Relaxed crystal structures

Cs2PbSnBr6 (Fm-3m), relaxed in r2SCAN+rVV10:
{"group": "Fm-3m", "cell": {"a": 11.659}, "sites": [["Cs", "8c", 0.25, 0.25, 0.25], ["Sn", "4a", 0, 0, 0], ["Pb", "4b", 0.5, 0.5, 0.5], ["Br", "24e", 0.2475, 0, 0]]}

Cs2PbHgBr6 (Fm-3m), relaxed in r2SCAN+rVV10:
{"group": "Fm-3m", "cell": {"a": 11.412}, "sites": [["Cs", "8c", 0.25, 0.25, 0.25], ["Hg", "4a", 0, 0, 0], ["Pb", "4b", 0.5, 0.5, 0.5], ["Br", "24e", 0.2432, 0, 0]]}

Cs2AgLuI6 (Fm-3m), relaxed in r2SCAN+rVV10:
{"group": "Fm-3m", "cell": {"a": 11.875}, "sites": [["Cs", "8c", 0.25, 0.25, 0.25], ["Ag", "4a", 0, 0, 0], ["Lu", "4b", 0.5, 0.5, 0.5], ["I", "24e", 0.2516, 0, 0]]}

Cs2LuAuI6 (Fm-3m), relaxed in r2SCAN+rVV10:
{"group": "Fm-3m", "cell": {"a": 11.855}, "sites": [["Cs", "8c", 0.25, 0.25, 0.25], ["Au", "4a", 0, 0, 0], ["Lu", "4b", 0.5, 0.5, 0.5], ["I", "24e", 0.2508, 0, 0]]}

Cs2AgAlI6 (Fm-3m), relaxed in r2SCAN+rVV10:
{"group": "Fm-3m", "cell": {"a": 11.537}, "sites": [["Cs", "8c", 0.25, 0.25, 0.25], ["Ag", "4a", 0, 0, 0], ["Al", "4b", 0.5, 0.5, 0.5], ["I", "24e", 0.2594, 0, 0]]}

Cs2MgHgBr6 (Fm-3m), relaxed in r2SCAN:
{"group": "Fm-3m", "cell": {"a": 10.997}, "sites": [["Cs", "8c", 0.25, 0.25, 0.25], ["Hg", "4a", 0, 0, 0], ["Mg", "4b", 0.5, 0.5, 0.5], ["Br", "24e", 0.2557, 0, 0]]}
